Relaxed structures from a DFT study of these cases:
- the reaction Ga(NH3)* + NH3(g) → Ga(NH3)2* at a top Ga atom (originally bonded to 3 F and 2 O) on fluorinated β-Ga2O3(010), with 11.6 F per nm²
- the reaction Ga(NH3)2* + 3 F* → Ga vacancy + GaF3(NH3)2(g) at a top Ga atom (originally bonded to 3 F and 2 O) on fluorinated β-Ga2O3(010), with 11.6 F per nm²
- the reaction Ga* + 3 F* → Ga vacancy + GaF3(g) at a top Ga atom (originally bonded to 3 F and 2 O) on fluorinated β-Ga2O3(010), with 11.6 F per nm²
- the reaction Ga* + 3 F* + 2 NH3(g) → Ga vacancy + GaF3(NH3)2(g) at a top Ga atom (originally bonded to 3 F and 2 O) on fluorinated β-Ga2O3(010), with 11.6 F per nm²
- the vacancy left by removing a top Ga atom (originally bonded to 3 F and 2 O) and 3 F on fluorinated β-Ga2O3(010), with 11.6 F per nm²
- a top Ga atom (originally bonded to 3 F and 2 O) carrying 1 NH3 on fluorinated β-Ga2O3(010), with 11.6 F per nm²
- a top Ga atom (originally bonded to 3 F and 2 O) carrying 2 NH3 on fluorinated β-Ga2O3(010), with 11.6 F per nm²

They can include metastable forms and reference structures, such as a clean host or a free molecule. Learned potentials proposed many of the starting structures, and made any amorphous part.

A slab (32 F, 48 Ga, 6 H, 2 N and 56 O atoms), relaxed in r2SCAN+rVV10 with the first 48 atoms held:
144
Lattice="11.595 0 0 -2.9132 11.8541 0 0 0 30" pbc="T T F"
F 0.421 1.846 6.002
F 6.207 1.847 6.006
F 2.45 10.017 6.001
F 8.243 10.016 6
F 1.438 5.93 6.186
F 7.235 5.929 6.186
F 4.337 5.929 6.371
F 10.134 5.93 6.371
Ga 0.072 5.023 7.224
Ga 5.868 5.022 7.224
Ga 2.802 6.839 7.224
Ga 8.6 6.838 7.224
F 1.545 0.019 7.572
F 7.342 0.02 7.572
Ga 1.18 1.976 7.566
Ga 6.975 1.976 7.567
O 1.456 3.825 7.609
F 4.438 3.794 7.647
O 7.253 3.825 7.608
F 10.237 3.793 7.646
O 1.418 8.035 7.608
O 7.216 8.034 7.609
F -1.565 8.067 7.646
F 4.232 8.066 7.645
Ga 1.692 9.885 7.566
Ga 7.489 9.884 7.566
F 1.327 11.842 7.574
F 7.126 11.844 7.573
O 0.003 5.939 8.832
O 2.871 5.923 8.832
O 5.801 5.938 8.832
O 8.669 5.922 8.832
O 2.711 2.022 8.922
O 8.508 2.022 8.923
Ga 2.882 4.02 8.894
Ga 8.68 4.019 8.893
Ga -0.009 7.841 8.893
Ga 5.79 7.84 8.894
O 0.161 9.838 8.921
O 5.959 9.839 8.92
Ga 4.268 1.071 9.055
Ga 10.066 1.071 9.054
O 0.104 1.823 9.086
O 5.9 1.823 9.087
O 2.77 10.037 9.085
O 8.567 10.038 9.085
Ga -1.396 10.79 9.053
Ga 4.402 10.79 9.053
Ga -0.047 4.862 10.342
Ga 5.762 4.854 10.33
Ga 2.92 7.019 10.315
Ga 8.714 6.997 10.337
O 7.336 3.865 10.45
O 4.148 3.983 10.389
O 9.942 3.986 10.399
O -1.277 7.891 10.391
O 4.52 7.912 10.381
Ga 7.155 1.867 10.524
O 1.535 3.859 10.479
O 1.333 8.004 10.473
O 7.143 8.01 10.474
O 4.254 0.058 10.601
O 10.078 0.06 10.588
Ga 1.338 1.873 10.56
Ga 1.519 10.002 10.55
Ga 7.332 10.005 10.561
O -1.385 11.811 10.569
O 4.417 11.797 10.564
O 8.588 2.064 11.928
Ga 2.975 4.091 11.906
Ga 8.756 4.08 11.94
O 0.024 5.847 11.918
O 5.821 5.879 11.876
O 2.811 6.008 11.863
O 8.629 6.01 11.898
Ga -0.103 7.771 11.914
Ga 5.719 7.791 11.899
O 5.954 1.944 12.001
O 2.806 2.084 12
O 0.093 9.78 11.992
O 5.911 9.787 11.991
Ga 10.169 1.081 12.142
O 0.192 1.952 12.088
O 2.688 9.901 12.072
O 8.495 9.923 12.097
Ga 4.312 10.737 12.063
Ga -1.483 10.765 12.077
Ga 4.37 1.052 12.179
Ga 7.239 1.858 13.423
O 7.369 3.919 13.399
Ga -0.06 4.774 13.43
Ga 5.815 4.84 13.405
Ga 2.849 7.049 13.37
Ga 8.64 7 13.446
O -1.336 7.815 13.418
O 4.461 7.855 13.369
Ga 1.517 1.849 13.535
O 1.557 3.9 13.526
O 9.921 4.003 13.477
O 4.152 4.144 13.451
O 1.281 7.982 13.524
Ga 1.439 10.03 13.547
O 4.337 11.792 13.547
O 7.09 7.974 13.55
Ga 7.241 10.075 13.576
O -1.405 11.796 13.588
O 4.342 0.069 13.744
O 10.151 0.118 13.697
F 5.738 2.114 14.604
O 8.433 2.007 14.812
F 0.183 1.937 14.9
O 2.848 2.116 14.904
Ga 2.938 4.013 14.89
F 0.093 5.911 14.872
F 8.72 5.92 14.924
F 2.774 6.002 14.855
F 5.866 5.977 14.851
Ga -0.165 7.86 14.879
Ga 5.597 7.917 14.868
O 0.108 9.753 14.919
F 2.925 9.832 14.895
O 5.923 9.784 14.916
F 8.704 9.785 14.909
Ga 8.645 3.894 15.049
Ga -1.378 10.808 15.13
Ga 4.509 10.873 15.123
Ga 10.053 1.352 15.281
Ga 4.327 1.164 15.428
F 10.08 3.282 16.109
F 7.303 4.088 16.221
H 1.063 10.6 16.265
F 4.755 7.829 16.398
F -0.783 7.777 16.511
F 4.012 11.775 16.543
F 10.1 0.171 16.561
F 3.162 4.254 16.621
F -1.364 11.676 16.64
H 5.878 2.815 16.737
N 1.319 11.491 16.705
N 5.018 2.326 17.019
H 2.242 11.393 17.128
H 4.33 3.056 17.235
H 0.601 11.683 17.401
H 5.24 1.829 17.875

A slab (32 F, 48 Ga, 6 H, 2 N and 56 O atoms), relaxed in r2SCAN+rVV10 with the first 48 atoms held:
144
Lattice="11.595 0 0 -2.9132 11.8541 0 0 0 30" pbc="T T F"
F 0.421 1.846 6.002
F 6.207 1.847 6.006
F 2.45 10.017 6.001
F 8.243 10.016 6
F 1.438 5.93 6.186
F 7.235 5.929 6.186
F 4.337 5.929 6.371
F 10.134 5.93 6.371
Ga 0.072 5.023 7.224
Ga 5.868 5.022 7.224
Ga 2.802 6.839 7.224
Ga 8.6 6.838 7.224
F 1.545 0.019 7.572
F 7.342 0.02 7.572
Ga 1.18 1.976 7.566
Ga 6.975 1.976 7.567
O 1.456 3.825 7.609
F 4.438 3.794 7.647
O 7.253 3.825 7.608
F 10.237 3.793 7.646
O 1.418 8.035 7.608
O 7.216 8.034 7.609
F -1.565 8.067 7.646
F 4.232 8.066 7.645
Ga 1.692 9.885 7.566
Ga 7.489 9.884 7.566
F 1.327 11.842 7.574
F 7.126 11.844 7.573
O 0.003 5.939 8.832
O 2.871 5.923 8.832
O 5.801 5.938 8.832
O 8.669 5.922 8.832
O 2.711 2.022 8.922
O 8.508 2.022 8.923
Ga 2.882 4.02 8.894
Ga 8.68 4.019 8.893
Ga -0.009 7.841 8.893
Ga 5.79 7.84 8.894
O 0.161 9.838 8.921
O 5.959 9.839 8.92
Ga 4.268 1.071 9.055
Ga 10.066 1.071 9.054
O 0.104 1.823 9.086
O 5.9 1.823 9.087
O 2.77 10.037 9.085
O 8.567 10.038 9.085
Ga -1.396 10.79 9.053
Ga 4.402 10.79 9.053
Ga -0.043 4.85 10.32
Ga 5.762 4.837 10.309
Ga 2.908 7.019 10.314
Ga 8.712 7.011 10.317
O 4.154 3.964 10.376
O 9.953 3.958 10.373
O -1.282 7.9 10.373
O 4.515 7.896 10.371
O 7.32 3.823 10.48
O 1.538 3.859 10.466
O 1.344 8.034 10.476
O 7.133 8.001 10.454
Ga 7.321 9.996 10.545
O 10.067 0.049 10.572
O 4.262 0.09 10.621
Ga 7.123 1.833 10.588
Ga 1.343 1.867 10.559
Ga 1.538 10.034 10.569
O -1.394 11.812 10.574
O 4.408 11.778 10.612
O 0.065 5.895 11.845
O 8.614 5.957 11.836
Ga 8.771 4.038 11.89
Ga 2.978 4.09 11.884
O 5.845 5.851 11.851
O 2.818 6.011 11.864
Ga -0.1 7.814 11.888
Ga 5.701 7.769 11.879
O 2.78 2.093 11.996
O 8.58 2.062 11.981
O 0.084 9.804 11.989
O 5.89 9.767 11.982
O 8.521 9.859 12.04
Ga 10.16 1.078 12.101
O 0.159 1.984 12.067
O 2.687 9.957 12.102
Ga -1.496 10.786 12.102
Ga 4.337 1.066 12.224
O 5.981 1.886 12.151
Ga 4.322 10.779 12.186
O 4.214 4.089 13.384
O 10.004 4.133 13.373
Ga 5.851 4.829 13.368
Ga 0.033 4.896 13.377
Ga 8.641 6.963 13.364
Ga 2.814 7.081 13.363
O -1.334 7.739 13.369
O 4.468 7.775 13.362
O 7.068 7.874 13.449
Ga 1.439 1.913 13.547
O 1.587 3.942 13.49
O 7.391 3.877 13.543
O 1.248 8.004 13.53
Ga 7.263 9.911 13.504
O 1.405 0.009 13.588
Ga 7.233 1.823 13.634
Ga 1.42 10.038 13.586
O 7.224 11.823 13.563
O 4.254 0.072 13.775
O 4.406 11.761 13.757
F -0.083 2.149 14.818
O 8.703 2.117 14.8
Ga 3.036 4.022 14.831
F 2.731 5.976 14.813
F 8.794 9.601 14.755
F 2.955 9.785 14.787
O 2.802 2.173 14.867
Ga 8.906 3.963 14.875
F 0.068 5.944 14.876
F 5.9 5.881 14.877
F 8.588 5.935 14.878
Ga 5.596 7.82 14.857
Ga -0.249 7.924 14.874
O 6.004 9.633 14.88
O -0.033 9.796 14.876
F 5.81 1.892 14.991
Ga 10.081 0.924 15.156
Ga -1.524 10.928 15.184
Ga 4.664 10.767 15.346
Ga 4.082 0.96 15.531
F 8.499 11.741 16.013
H 1.151 10.388 16.245
F 8.872 0.063 16.252
F 2.24 0.153 16.381
F 4.771 7.685 16.39
F 9.49 4.105 16.515
F 3.622 4.366 16.469
F -0.807 7.783 16.524
N 1.603 11.2 16.669
H 2.579 10.946 16.892
F 4.065 10.597 17.009
H 4.274 3.025 17.119
N 4.418 2.016 17.275
H 1.104 11.352 17.538
H 5.362 1.868 17.62
H 3.765 1.744 18.003

A slab (32 F, 48 Ga, 6 H, 2 N and 56 O atoms), relaxed in r2SCAN+rVV10 with the first 48 atoms held:
144
Lattice="11.595 0 0 -2.9132 11.8541 0 0 0 30" pbc="T T F"
F 0.421 1.846 6.002
F 6.207 1.847 6.006
F 2.45 10.017 6.001
F 8.243 10.016 6
F 1.438 5.93 6.186
F 7.235 5.929 6.186
F 4.337 5.929 6.371
F 10.134 5.93 6.371
Ga 0.072 5.023 7.224
Ga 5.868 5.022 7.224
Ga 2.802 6.839 7.224
Ga 8.6 6.838 7.224
F 1.545 0.019 7.572
F 7.342 0.02 7.572
Ga 1.18 1.976 7.566
Ga 6.975 1.976 7.567
O 1.456 3.825 7.609
F 4.438 3.794 7.647
O 7.253 3.825 7.608
F 10.237 3.793 7.646
O 1.418 8.035 7.608
O 7.216 8.034 7.609
F -1.565 8.067 7.646
F 4.232 8.066 7.645
Ga 1.692 9.885 7.566
Ga 7.489 9.884 7.566
F 1.327 11.842 7.574
F 7.126 11.844 7.573
O 0.003 5.939 8.832
O 2.871 5.923 8.832
O 5.801 5.938 8.832
O 8.669 5.922 8.832
O 2.711 2.022 8.922
O 8.508 2.022 8.923
Ga 2.882 4.02 8.894
Ga 8.68 4.019 8.893
Ga -0.009 7.841 8.893
Ga 5.79 7.84 8.894
O 0.161 9.838 8.921
O 5.959 9.839 8.92
Ga 4.268 1.071 9.055
Ga 10.066 1.071 9.054
O 0.104 1.823 9.086
O 5.9 1.823 9.087
O 2.77 10.037 9.085
O 8.567 10.038 9.085
Ga -1.396 10.79 9.053
Ga 4.402 10.79 9.053
Ga 5.755 4.839 10.314
Ga -0.033 4.853 10.323
Ga 2.905 7.012 10.319
Ga 8.712 7.019 10.313
O 4.151 3.954 10.381
O 9.957 3.972 10.374
O -1.279 7.901 10.376
O 4.511 7.89 10.373
O 1.536 3.839 10.477
O 7.333 3.852 10.46
O 1.341 8.027 10.479
O 7.13 8.006 10.46
O 4.266 0.085 10.615
O 10.06 0.051 10.573
Ga 1.346 1.848 10.568
Ga 7.138 1.855 10.554
Ga 1.526 10.026 10.569
Ga 7.329 9.997 10.551
O -1.396 11.792 10.598
O 4.41 11.799 10.584
O 8.605 6.001 11.85
Ga 2.977 4.059 11.898
Ga 8.768 4.088 11.88
O 5.826 5.847 11.863
O 0.066 5.885 11.858
O 2.811 5.979 11.854
Ga -0.107 7.811 11.899
Ga 5.688 7.765 11.885
O 2.785 2.062 12.031
O 8.594 2.092 11.962
O 0.084 9.809 11.99
O 5.875 9.769 11.963
Ga 10.16 1.081 12.101
O 0.184 1.933 12.084
O 5.978 1.964 12.073
O 8.501 9.883 12.073
O 2.682 9.955 12.102
Ga 4.312 10.784 12.13
Ga 4.376 1.079 12.198
Ga -1.498 10.789 12.16
O 4.192 4.07 13.417
O 9.994 4.137 13.361
Ga 5.826 4.827 13.387
Ga 0.042 4.851 13.375
Ga 2.796 7.032 13.357
Ga 8.617 7.012 13.381
O -1.345 7.764 13.384
O 4.432 7.764 13.354
Ga 7.272 1.894 13.529
O 1.599 3.898 13.507
O 7.409 3.928 13.503
O 7.026 7.907 13.48
O 1.256 7.99 13.517
Ga 7.189 9.945 13.511
Ga 1.438 1.855 13.596
Ga 1.424 10.052 13.587
O 4.397 11.851 13.62
O 7.201 11.852 13.578
O -1.491 11.804 13.712
O 4.347 0.106 13.768
F -0.133 2.264 14.734
F 5.783 2.144 14.766
O 8.654 2.131 14.83
F 2.737 5.954 14.827
F 8.641 9.605 14.811
O 5.833 9.696 14.827
O -0.014 9.788 14.83
Ga 3.007 3.98 14.867
Ga 8.903 3.985 14.867
F 0.086 5.918 14.851
F 5.853 5.901 14.881
F 8.569 5.952 14.876
Ga -0.209 7.911 14.868
Ga 5.527 7.862 14.862
F 2.942 9.828 14.853
O 2.773 2.1 14.988
Ga 10.065 0.98 15.164
Ga 4.574 10.949 15.243
Ga -1.595 10.786 15.307
Ga 4.294 1.081 15.457
F 11.5 0.163 15.989
H 1.005 10.515 16.236
F 6.026 11.815 16.247
F 6.447 0.001 16.38
F 4.796 7.738 16.444
F 9.49 4.117 16.506
F 3.562 4.322 16.512
F -0.734 7.713 16.514
N 1.075 11.414 16.72
H 4.666 3.133 17.036
F -1.332 10.643 17.056
N 4.867 2.133 17.15
H 5.865 1.982 17.268
H 0.213 11.437 17.274
H 1.9 11.385 17.309
H 4.4 1.849 18.005

A slab (32 F, 48 Ga, 6 H, 2 N and 56 O atoms), relaxed in r2SCAN+rVV10 with the first 48 atoms held:
144
Lattice="11.595 0 0 -2.9132 11.8541 0 0 0 30" pbc="T T F"
F 0.421 1.846 6.002
F 6.207 1.847 6.006
F 2.45 10.017 6.001
F 8.243 10.016 6
F 1.438 5.93 6.186
F 7.235 5.929 6.186
F 4.337 5.929 6.371
F 10.134 5.93 6.371
Ga 0.072 5.023 7.224
Ga 5.868 5.022 7.224
Ga 2.802 6.839 7.224
Ga 8.6 6.838 7.224
F 1.545 0.019 7.572
F 7.342 0.02 7.572
Ga 1.18 1.976 7.566
Ga 6.975 1.976 7.567
O 1.456 3.825 7.609
F 4.438 3.794 7.647
O 7.253 3.825 7.608
F 10.237 3.793 7.646
O 1.418 8.035 7.608
O 7.216 8.034 7.609
F -1.565 8.067 7.646
F 4.232 8.066 7.645
Ga 1.692 9.885 7.566
Ga 7.489 9.884 7.566
F 1.327 11.842 7.574
F 7.126 11.844 7.573
O 0.003 5.939 8.832
O 2.871 5.923 8.832
O 5.801 5.938 8.832
O 8.669 5.922 8.832
O 2.711 2.022 8.922
O 8.508 2.022 8.923
Ga 2.882 4.02 8.894
Ga 8.68 4.019 8.893
Ga -0.009 7.841 8.893
Ga 5.79 7.84 8.894
O 0.161 9.838 8.921
O 5.959 9.839 8.92
Ga 4.268 1.071 9.055
Ga 10.066 1.071 9.054
O 0.104 1.823 9.086
O 5.9 1.823 9.087
O 2.77 10.037 9.085
O 8.567 10.038 9.085
Ga -1.396 10.79 9.053
Ga 4.402 10.79 9.053
Ga -0.042 4.85 10.319
Ga 5.762 4.837 10.309
Ga 2.909 7.019 10.314
Ga 8.713 7.011 10.317
O 4.155 3.964 10.377
O 9.954 3.958 10.372
O -1.281 7.901 10.373
O 4.515 7.896 10.371
O 7.321 3.823 10.48
O 1.539 3.859 10.465
O 1.345 8.034 10.476
O 7.133 8.001 10.454
Ga 7.321 9.996 10.545
O 10.067 0.049 10.572
O 4.263 0.09 10.621
Ga 7.123 1.833 10.588
Ga 1.344 1.868 10.558
Ga 1.539 10.033 10.57
O -1.394 11.812 10.573
O 4.409 11.778 10.612
O 0.065 5.896 11.844
O 8.614 5.957 11.836
Ga 8.772 4.037 11.889
Ga 2.979 4.088 11.885
O 5.846 5.851 11.851
O 2.818 6.01 11.863
Ga -0.099 7.815 11.888
Ga 5.702 7.769 11.879
O 2.782 2.093 11.995
O 8.581 2.062 11.982
O 0.084 9.804 11.99
O 5.89 9.767 11.983
O 8.522 9.859 12.04
Ga 10.162 1.079 12.101
O 0.16 1.983 12.066
O 2.688 9.956 12.102
Ga -1.496 10.787 12.101
Ga 4.338 1.066 12.224
O 5.982 1.886 12.151
Ga 4.322 10.779 12.187
O 4.215 4.09 13.386
O 10.005 4.132 13.37
Ga 5.853 4.83 13.369
Ga 0.034 4.895 13.375
Ga 8.641 6.964 13.363
Ga 2.815 7.081 13.362
O -1.334 7.739 13.369
O 4.468 7.775 13.362
O 7.068 7.874 13.449
Ga 1.44 1.913 13.546
O 1.588 3.942 13.488
O 7.392 3.877 13.545
O 1.248 8.005 13.529
Ga 7.261 9.911 13.504
O 1.407 0.009 13.588
Ga 7.233 1.823 13.635
Ga 1.42 10.037 13.587
O 7.226 11.823 13.563
O 4.254 0.072 13.775
O 4.407 11.761 13.759
F -0.083 2.148 14.817
O 8.701 2.117 14.804
Ga 3.035 4.023 14.832
F 2.73 5.977 14.812
F 8.795 9.602 14.754
F 2.955 9.785 14.789
O 2.802 2.175 14.867
Ga 8.908 3.962 14.873
F 0.069 5.942 14.874
F 5.901 5.881 14.878
F 8.588 5.935 14.877
Ga 5.596 7.82 14.857
Ga -0.25 7.922 14.875
O 6.003 9.633 14.881
O -0.034 9.794 14.877
F 5.811 1.891 14.988
Ga 10.082 0.924 15.156
Ga -1.523 10.927 15.184
Ga 4.663 10.767 15.348
Ga 4.082 0.961 15.529
F 8.504 11.745 16.013
H 1.162 10.385 16.244
F 8.877 0.062 16.253
F 2.241 0.156 16.378
F 4.769 7.684 16.389
F 9.51 4.108 16.507
F 3.614 4.367 16.473
F -0.806 7.775 16.524
N 1.604 11.202 16.668
H 2.581 10.957 16.899
F 4.068 10.599 17.012
H 4.28 3.028 17.113
N 4.426 2.019 17.268
H 1.095 11.353 17.531
H 5.373 1.872 17.606
H 3.778 1.747 18.001

A molecule (3 F, 1 Ga, 6 H and 2 N atoms), relaxed in r2SCAN+rVV10:
12
pbc="F F F"
Ga -0.001 0.001 0
F -0.11 -1.217 -1.309
F -1.479 0.518 0.868
F 1.587 0.701 0.442
N -0.286 1.534 -1.402
H 0.515 2.155 -1.394
H -1.12 2.06 -1.169
H -0.39 1.134 -2.327
N 0.286 -1.535 1.402
H -0.461 -1.516 2.086
H 1.173 -1.405 1.873
H 0.285 -2.431 0.93
